Relaxed structures from a DFT study of SiFI adsorbed on Si-terminated CoSi2(111)

They can include metastable forms and reference structures, such as a clean host or a free molecule. Learned potentials proposed many of the starting structures, and made any amorphous part.

A slab (Co36FISi73), relaxed in rev-vdW-DF2 with the first 54 atoms held:
111
Lattice="11.3475 0 0 -5.6737 9.8272 0 0 0 27.5" pbc="T T F"
Si 0 2.184 6
Si 3.783 2.184 6
Si 7.565 2.184 6
Si -1.891 5.46 6
Si 1.891 5.46 6
Si 5.674 5.46 6
Si -3.782 8.735 6
Si 0 8.735 6
Si 3.783 8.735 6
Co 1.891 1.092 6.772
Co 5.674 1.092 6.772
Co 9.456 1.092 6.772
Co 0 4.368 6.772
Co 3.783 4.368 6.772
Co 7.565 4.368 6.772
Co -1.891 7.643 6.772
Co 1.891 7.643 6.772
Co 5.674 7.643 6.772
Si 0 0 7.544
Si 3.783 0 7.544
Si 7.565 0 7.544
Si -1.891 3.276 7.544
Si 1.891 3.276 7.544
Si 5.674 3.276 7.544
Si -3.783 6.552 7.544
Si 0 6.552 7.544
Si 3.783 6.552 7.544
Si 1.891 1.092 9.088
Si 5.674 1.092 9.088
Si 9.456 1.092 9.088
Si 0 4.368 9.088
Si 3.783 4.368 9.088
Si 7.565 4.368 9.088
Si -1.891 7.643 9.088
Si 1.891 7.643 9.088
Si 5.674 7.643 9.088
Co 0 0 9.861
Co 3.783 0 9.861
Co 7.565 0 9.861
Co -1.891 3.276 9.861
Co 1.891 3.276 9.861
Co 5.674 3.276 9.861
Co -3.783 6.552 9.861
Co 0 6.552 9.861
Co 3.783 6.552 9.861
Si 0 2.184 10.633
Si 3.783 2.184 10.633
Si 7.565 2.184 10.633
Si -1.891 5.46 10.633
Si 1.891 5.46 10.633
Si 5.674 5.46 10.633
Si -3.782 8.735 10.633
Si 0 8.735 10.633
Si 3.783 8.735 10.633
Si -1.858 3.261 12.192
Si 1.917 3.262 12.176
Si 5.7 3.26 12.188
Si -3.746 6.529 12.194
Si 0.031 6.53 12.191
Si 3.802 6.527 12.196
Si -5.645 9.824 12.196
Si -1.864 9.813 12.188
Si 1.92 9.811 12.186
Co 3.807 2.171 12.937
Co 7.591 2.171 12.933
Co -1.855 5.44 12.946
Co 5.703 5.444 12.933
Co -3.756 8.717 12.929
Co 0.026 8.72 12.934
Co 3.806 8.72 12.932
Co 0.029 2.184 12.964
Co 1.909 5.435 12.96
Si 1.915 1.079 13.703
Si 5.697 1.079 13.698
Si 9.48 1.082 13.703
Si 3.805 4.353 13.709
Si 7.589 4.354 13.713
Si -1.869 7.631 13.709
Si 1.911 7.627 13.709
Si 5.693 7.632 13.704
Si 0.021 4.357 13.761
Si 3.824 2.16 15.236
Si 7.569 2.17 15.238
Si 5.691 5.447 15.245
Si -3.768 8.724 15.24
Si 0.014 8.74 15.238
Si 3.795 8.726 15.246
Si 0.03 2.211 15.288
Si 1.889 5.423 15.281
Si -1.881 5.455 15.255
Co 1.909 1.08 15.999
Co 5.692 1.082 16.01
Co 9.474 1.089 15.998
Co 3.799 4.354 16.009
Co 7.582 4.364 16.022
Co -1.885 7.634 16.016
Co 1.902 7.629 16.009
Co 5.687 7.633 16.009
Co -0.034 4.396 16.181
Si 9.408 3.246 16.689
Si 5.691 3.27 16.687
Si -0.004 6.619 16.677
Si 3.798 6.552 16.669
Si 7.562 6.554 16.697
Si -5.665 9.81 16.66
Si -1.88 9.817 16.683
Si 1.908 9.818 16.685
Si 2.011 3.195 16.771
Si 0.465 4.147 18.312
F 1.112 5.27 19.28
I -0.655 2.665 19.95

A slab (Co36FISi73), relaxed in rev-vdW-DF2 with the first 54 atoms held:
111
Lattice="11.3475 0 0 -5.6737 9.8272 0 0 0 27.5" pbc="T T F"
Si 0 2.184 6
Si 3.783 2.184 6
Si 7.565 2.184 6
Si -1.891 5.46 6
Si 1.891 5.46 6
Si 5.674 5.46 6
Si -3.782 8.735 6
Si 0 8.735 6
Si 3.783 8.735 6
Co 1.891 1.092 6.772
Co 5.674 1.092 6.772
Co 9.456 1.092 6.772
Co 0 4.368 6.772
Co 3.783 4.368 6.772
Co 7.565 4.368 6.772
Co -1.891 7.643 6.772
Co 1.891 7.643 6.772
Co 5.674 7.643 6.772
Si 0 0 7.544
Si 3.783 0 7.544
Si 7.565 0 7.544
Si -1.891 3.276 7.544
Si 1.891 3.276 7.544
Si 5.674 3.276 7.544
Si -3.783 6.552 7.544
Si 0 6.552 7.544
Si 3.783 6.552 7.544
Si 1.891 1.092 9.088
Si 5.674 1.092 9.088
Si 9.456 1.092 9.088
Si 0 4.368 9.088
Si 3.783 4.368 9.088
Si 7.565 4.368 9.088
Si -1.891 7.643 9.088
Si 1.891 7.643 9.088
Si 5.674 7.643 9.088
Co 0 0 9.861
Co 3.783 0 9.861
Co 7.565 0 9.861
Co -1.891 3.276 9.861
Co 1.891 3.276 9.861
Co 5.674 3.276 9.861
Co -3.783 6.552 9.861
Co 0 6.552 9.861
Co 3.783 6.552 9.861
Si 0 2.184 10.633
Si 3.783 2.184 10.633
Si 7.565 2.184 10.633
Si -1.891 5.46 10.633
Si 1.891 5.46 10.633
Si 5.674 5.46 10.633
Si -3.782 8.735 10.633
Si 0 8.735 10.633
Si 3.783 8.735 10.633
Si -1.864 3.262 12.188
Si 1.92 3.26 12.185
Si 5.702 3.273 12.196
Si -3.757 6.537 12.176
Si 0.026 6.536 12.188
Si 3.816 6.537 12.192
Si -5.643 9.806 12.191
Si -1.872 9.803 12.196
Si 1.927 9.805 12.194
Co 0.026 2.168 12.934
Co 3.806 2.169 12.932
Co 7.592 2.166 12.929
Co -1.867 5.447 12.937
Co 1.917 5.447 12.933
Co 0.029 8.72 12.933
Co 3.819 8.716 12.947
Co 5.703 5.46 12.963
Co -3.765 8.711 12.96
Si 1.911 1.076 13.709
Si 5.693 1.08 13.704
Si 9.478 1.08 13.709
Si 0.023 4.355 13.698
Si 3.806 4.358 13.703
Si 7.588 4.355 13.703
Si -1.869 7.629 13.71
Si 1.915 7.63 13.713
Si 5.695 7.633 13.761
Si 0.014 2.188 15.238
Si 3.795 2.175 15.245
Si 7.58 2.173 15.24
Si -1.85 5.435 15.235
Si 1.895 5.445 15.238
Si 0.017 8.723 15.245
Si 5.704 5.486 15.287
Si -3.785 8.699 15.281
Si 3.793 8.73 15.255
Co 1.902 1.077 16.009
Co 5.687 1.081 16.009
Co 9.463 1.082 16.016
Co 0.018 4.358 16.01
Co 3.801 4.365 15.998
Co 7.583 4.356 15.999
Co -1.875 7.63 16.009
Co 1.908 7.64 16.022
Co 5.64 7.671 16.182
Si 3.798 0.001 16.668
Si 7.562 0.002 16.696
Si -0.004 0.067 16.678
Si -1.881 3.265 16.683
Si 1.908 3.266 16.685
Si 5.683 3.259 16.661
Si 0.017 6.546 16.687
Si 3.733 6.521 16.688
Si -3.663 6.471 16.77
Si 6.136 7.42 18.312
F -4.568 8.546 19.277
I 5.022 5.938 19.953

A slab (Co36FISi73), relaxed in rev-vdW-DF2 with the first 54 atoms held:
111
Lattice="11.3475 0 0 -5.6737 9.8272 0 0 0 27.5" pbc="T T F"
Si 0 2.184 6
Si 3.783 2.184 6
Si 7.565 2.184 6
Si -1.891 5.46 6
Si 1.891 5.46 6
Si 5.674 5.46 6
Si -3.782 8.735 6
Si 0 8.735 6
Si 3.783 8.735 6
Co 1.891 1.092 6.772
Co 5.674 1.092 6.772
Co 9.456 1.092 6.772
Co 0 4.368 6.772
Co 3.783 4.368 6.772
Co 7.565 4.368 6.772
Co -1.891 7.643 6.772
Co 1.891 7.643 6.772
Co 5.674 7.643 6.772
Si 0 0 7.544
Si 3.783 0 7.544
Si 7.565 0 7.544
Si -1.891 3.276 7.544
Si 1.891 3.276 7.544
Si 5.674 3.276 7.544
Si -3.783 6.552 7.544
Si 0 6.552 7.544
Si 3.783 6.552 7.544
Si 1.891 1.092 9.088
Si 5.674 1.092 9.088
Si 9.456 1.092 9.088
Si 0 4.368 9.088
Si 3.783 4.368 9.088
Si 7.565 4.368 9.088
Si -1.891 7.643 9.088
Si 1.891 7.643 9.088
Si 5.674 7.643 9.088
Co 0 0 9.861
Co 3.783 0 9.861
Co 7.565 0 9.861
Co -1.891 3.276 9.861
Co 1.891 3.276 9.861
Co 5.674 3.276 9.861
Co -3.783 6.552 9.861
Co 0 6.552 9.861
Co 3.783 6.552 9.861
Si 0 2.184 10.633
Si 3.783 2.184 10.633
Si 7.565 2.184 10.633
Si -1.891 5.46 10.633
Si 1.891 5.46 10.633
Si 5.674 5.46 10.633
Si -3.782 8.735 10.633
Si 0 8.735 10.633
Si 3.783 8.735 10.633
Si -1.871 3.262 12.179
Si 1.921 3.262 12.183
Si 5.696 3.276 12.19
Si -3.764 6.542 12.189
Si 0.022 6.544 12.185
Si 3.803 6.545 12.186
Si -5.66 9.804 12.193
Si -1.876 9.791 12.199
Si 1.916 9.809 12.179
Co 0.028 2.175 12.914
Co 3.809 2.159 12.925
Co 7.582 2.174 12.932
Co -1.874 5.45 12.927
Co 1.91 5.447 12.925
Co 5.692 5.472 12.964
Co -3.785 8.708 12.973
Co 0.028 8.719 12.962
Co 3.802 8.715 12.972
Si 1.907 1.08 13.703
Si 5.698 1.078 13.712
Si 9.474 1.088 13.686
Si 0.01 4.36 13.693
Si 3.8 4.352 13.692
Si 7.583 4.364 13.701
Si -1.872 7.631 13.718
Si 1.908 7.628 13.73
Si 5.674 7.639 13.791
Si 3.814 2.146 15.226
Si 0.018 2.208 15.205
Si 7.579 2.208 15.223
Si -1.877 5.442 15.225
Si 1.876 5.403 15.208
Si 5.701 5.448 15.267
Si -3.792 8.712 15.289
Si 0.055 8.712 15.285
Si 3.753 8.742 15.272
Co 1.916 1.089 16.012
Co 5.707 1.071 16.028
Co 9.465 1.109 15.976
Co 3.789 4.312 15.992
Co 0.011 4.359 16.017
Co 7.574 4.367 16.021
Co -1.881 7.639 16.025
Co 1.904 7.557 16.118
Co 5.636 7.643 16.188
Si 0.013 0.113 16.614
Si 3.75 6.402 16.591
Si -1.878 3.282 16.684
Si 1.89 3.259 16.689
Si 5.683 3.256 16.671
Si -3.722 6.522 16.68
Si -0.049 6.505 16.695
Si -1.879 9.823 16.674
Si 7.598 0.142 16.832
Si 2.331 8.095 18.185
I 5.025 7.9 18.836
F 1.725 7.667 19.614
